Relaxed point defects in Pt5Cd3 (I4/mmm)

Each is one defect in a periodic cell, named by the atoms that it adds and removes. Nearby atoms may have rearranged, and its site needn't be the most stable one. Unless it was free, the lattice is the bulk crystal's, which may come from another functional.

One interstitial B atom (BCd6Pt10), relaxed in r2SCAN with the lattice free:
17
Lattice="-5.8447 0 0 -5.8447 -5.8447 0 14.6118 14.6118 8.0036" pbc="T T T"
Cd -2.922 -0.061 1.993
Cd -2.922 2.862 2.004
Cd 0.001 2.862 1.993
Pt -5.844 -0.061 2.088
Pt -4.383 1.4 3.962
Pt -1.461 1.4 3.962
Pt -1.461 4.323 3.962
Pt 1.462 4.323 3.962
Pt 2.923 8.706 5.836
Cd 0.001 5.784 5.92
Cd 2.923 5.784 5.93
Cd 5.845 8.706 5.93
B 2.923 8.706 7.963
Pt 4.416 10.2 7.963
Pt 7.274 10.2 7.963
Pt 7.274 13.057 7.963
Pt 10.261 13.057 7.963
